Relaxed surfaces of WNiB (Pnma)

Miller indices refer to the conventional cell with roughly a = 5.7 Å, b = 3.2 Å, c = 6.6 Å. A slab's termination, or an adsorbate's site, needn't be the most stable one. Unless it was free, the lattice is the bulk crystal's, which may come from another functional.

A (210) slab (20 B, 20 Ni and 20 W atoms), relaxed in PBEsol:
60
Lattice="6.5842 0 0 0 8.6394 0 0 0 24.5462" pbc="T T F"
B 5.755 2.174 7.483
B 4.121 6.494 7.483
W 4.502 4.265 7.766
W 5.374 8.585 7.766
Ni 3.686 1.845 7.883
Ni 6.19 6.164 7.883
Ni 0.39 3.805 8.041
Ni 2.903 8.125 8.041
W 1.117 1.37 8.434
B 2.423 3.414 8.384
W 2.175 5.69 8.434
B 0.869 7.734 8.384
B 4.118 0.398 9.519
B 5.758 4.717 9.519
W 5.443 2.371 9.756
W 4.433 6.691 9.756
Ni 3.635 4.234 10.081
Ni 6.241 8.553 10.081
Ni 2.925 1.95 10.211
Ni 0.367 6.27 10.211
W 1.129 3.817 10.526
W 2.163 8.136 10.526
B 0.864 1.493 10.728
B 2.428 5.813 10.728
B 4.146 2.849 11.67
B 5.731 7.168 11.67
W 4.409 0.5 11.87
W 5.467 4.82 11.87
Ni 6.203 2.378 12.188
Ni 3.673 6.698 12.188
Ni 0.381 0.071 12.359
Ni 2.911 4.391 12.359
W 2.175 1.949 12.676
W 1.117 6.269 12.676
B 0.854 3.92 12.877
B 2.438 8.24 12.877
B 5.72 0.956 13.818
B 4.156 5.276 13.818
W 4.421 2.952 14.02
W 5.455 7.272 14.02
Ni 3.659 0.499 14.335
Ni 6.217 4.819 14.335
Ni 0.343 2.536 14.465
Ni 2.949 6.855 14.465
W 1.141 0.078 14.79
W 2.151 4.398 14.79
B 2.466 2.052 15.027
B 0.826 6.371 15.027
W 5.467 1.079 16.112
W 4.409 5.399 16.112
B 5.715 3.355 16.162
B 4.162 7.674 16.162
Ni 3.682 2.964 16.505
Ni 6.195 7.283 16.505
Ni 2.898 0.605 16.663
Ni 0.394 4.924 16.663
W 1.21 2.504 16.781
W 2.082 6.824 16.781
B 0.829 0.275 17.064
B 2.463 4.595 17.064

A (112) slab (20 B, 20 Ni and 20 W atoms), relaxed in PBEsol:
60
Lattice="6.5496 0 0 -3.3188 8.6738 0 0 0 24.5113" pbc="T T F"
Ni 0.367 8.127 7.472
B 1.688 4.241 7.631
B -0.91 6.435 7.562
Ni 1.276 2.285 7.927
Ni 3.492 3.24 7.935
W 3.526 5.77 7.89
W 5.391 1.375 7.983
B 3.072 1.237 8.25
W -0.609 4.118 8.171
B 2.313 7.793 8.336
W -2.031 8.32 8.315
Ni 1.042 6.05 8.411
B 0.106 2.429 9.625
B 4.18 4.537 9.613
Ni -1.111 6.255 9.595
W 1.864 3.992 9.887
W 0.513 8.209 9.949
Ni 6.228 0.434 10.139
Ni 1.946 1.406 10.097
W 4.336 2.271 10.188
W 2.962 6.517 10.329
B 0.706 5.936 10.609
B -1.774 8.056 10.573
Ni -0.537 4.232 10.73
B 2.548 2.733 11.744
Ni 3.764 4.443 11.668
B 4.992 0.612 11.787
W 0.265 2.158 11.99
W -1.115 6.391 12.158
Ni 1.3 7.274 12.224
Ni -3.004 8.236 12.288
W 2.73 0.445 12.353
W 1.35 4.678 12.521
B 3.173 6.223 12.725
Ni 4.401 2.393 12.843
B -0.932 4.103 12.767
Ni 2.153 2.604 13.781
B 0.91 0.9 13.903
B 0.071 7.453 13.939
W 5.203 0.319 14.182
W 3.829 4.565 14.323
Ni -0.33 5.43 14.414
Ni 1.937 6.402 14.372
W -0.248 2.843 14.624
W -2.216 7.3 14.563
Ni 2.727 0.581 14.917
B 3.985 2.299 14.899
B 1.509 4.407 14.886
Ni 0.574 0.786 16.101
W 0.328 7.19 16.196
B 2.533 7.717 16.176
W 2.225 2.718 16.34
B -1.457 5.599 16.262
W 2.774 5.461 16.528
W 4.639 1.066 16.622
Ni 4.673 3.595 16.576
Ni 0.339 4.551 16.584
B 2.526 0.401 16.95
B -0.072 2.595 16.881
Ni -2.07 7.382 17.039

A (001) slab (8 B, 8 Ni and 8 W atoms), relaxed in PBEsol:
24
Lattice="3.2528 0 0 0 5.6848 0 0 0 27.1446" pbc="T T F"
Ni 0.813 0.777 7.485
B 0.813 4.295 7.98
W 2.44 2.737 8.182
W 2.44 5.48 9.058
B 0.813 1.542 9.43
Ni 0.813 3.664 9.982
Ni 2.44 2.017 10.632
B 2.44 4.177 11.143
W 0.813 0.174 11.4
W 0.813 2.998 12.47
B 2.44 1.3 12.7
Ni 2.44 4.858 13.188
Ni 0.813 0.826 13.956
B 0.813 4.385 14.445
W 2.44 2.687 14.675
W 2.44 5.51 15.744
B 0.813 1.508 16.001
Ni 0.813 3.668 16.512
Ni 2.44 2.021 17.163
B 2.44 4.143 17.715
W 0.813 0.205 18.087
W 0.813 2.948 18.963
B 2.44 1.39 19.164
Ni 2.44 4.908 19.66

A (101) slab (12 B, 12 Ni and 12 W atoms), relaxed in PBEsol:
36
Lattice="3.2528 0 0 0 8.6988 0 0 0 26.8939" pbc="T T F"
Ni 0.813 1.54 7.436
B 2.44 6.483 7.709
Ni 0.813 5.289 7.844
W 2.44 3.257 8.357
W 0.813 7.83 8.446
B 2.44 0.835 8.475
B 0.813 4.15 9.74
W 2.44 5.824 9.804
W 0.813 1.778 9.968
Ni 2.44 8.444 10.4
B 0.813 7.205 10.788
Ni 2.44 3.503 10.965
B 2.44 1.498 11.724
Ni 0.813 5.179 11.694
Ni 0.813 0.257 12.139
W 2.44 6.955 12.583
W 0.813 2.817 12.858
B 2.44 4.562 12.859
W 2.44 0.898 14.036
B 0.813 7.852 14.035
W 0.813 5.458 14.311
Ni 2.44 3.458 14.755
B 0.813 2.217 15.17
Ni 2.44 7.235 15.2
Ni 0.813 0.212 15.929
B 2.44 5.209 16.106
Ni 0.813 3.97 16.494
W 2.44 1.937 16.926
W 0.813 6.589 17.09
B 2.44 8.264 17.154
B 0.813 2.88 18.419
W 2.44 4.584 18.448
W 0.813 0.458 18.537
Ni 2.44 7.125 19.05
B 0.813 5.931 19.184
Ni 2.44 2.176 19.458

A (013) slab (24 B, 24 Ni and 24 W atoms), relaxed in PBEsol:
72
Lattice="5.6848 0 0 0 11.7718 0 0 0 24.7096" pbc="T T F"
W 0.227 3.45 7.624
B 1.291 5.528 7.628
W 2.616 9.336 7.624
B 1.551 11.414 7.628
Ni 2.079 1.688 7.682
Ni 0.763 7.574 7.682
B 4.134 2.052 8.035
Ni 4.885 5.804 7.956
B 4.393 7.938 8.035
Ni 3.642 11.689 7.956
W 2.973 4.062 8.265
W 5.554 9.948 8.265
W 0.131 0.843 9.032
W 2.712 6.729 9.032
B 1.325 2.897 9.409
B 1.518 8.783 9.409
Ni 0.809 4.947 9.554
Ni 2.034 10.833 9.554
Ni 4.842 3.183 9.833
Ni 3.685 9.069 9.833
B 4.338 5.206 9.854
B 4.189 11.092 9.854
W 3.029 1.393 10.043
W 5.498 7.279 10.043
W 2.678 3.985 11.023
W 0.165 9.871 11.023
B 1.302 0.191 11.192
B 1.541 6.077 11.192
Ni 0.827 2.205 11.279
Ni 2.016 8.091 11.279
Ni 4.881 0.452 11.556
Ni 3.646 6.337 11.556
B 4.368 2.493 11.73
B 4.159 8.379 11.73
W 5.517 4.586 11.9
W 3.01 10.472 11.9
W 2.675 1.3 12.81
W 0.168 7.186 12.81
B 1.525 3.393 12.979
B 1.317 9.279 12.979
Ni 2.039 5.434 13.153
Ni 0.804 11.32 13.153
Ni 3.669 3.681 13.43
Ni 4.858 9.566 13.43
B 4.144 5.695 13.517
B 4.383 11.58 13.517
W 5.52 1.901 13.687
W 3.007 7.786 13.687
W 0.186 4.493 14.666
W 2.656 10.379 14.666
B 1.496 0.679 14.855
Ni 2 2.703 14.877
B 1.347 6.565 14.855
Ni 0.842 8.589 14.877
Ni 3.651 0.939 15.156
Ni 4.876 6.825 15.156
B 4.167 2.989 15.301
B 4.36 8.875 15.301
W 2.973 5.043 15.678
W 5.554 10.929 15.678
W 0.131 1.824 16.444
W 2.712 7.71 16.444
B 1.292 3.834 16.674
B 1.551 9.72 16.674
Ni 2.043 0.082 16.754
Ni 0.8 5.968 16.754
Ni 4.922 4.198 17.028
Ni 3.606 10.084 17.028
B 4.133 0.357 17.081
W 3.069 2.436 17.086
B 4.394 6.243 17.081
W 5.458 8.322 17.086
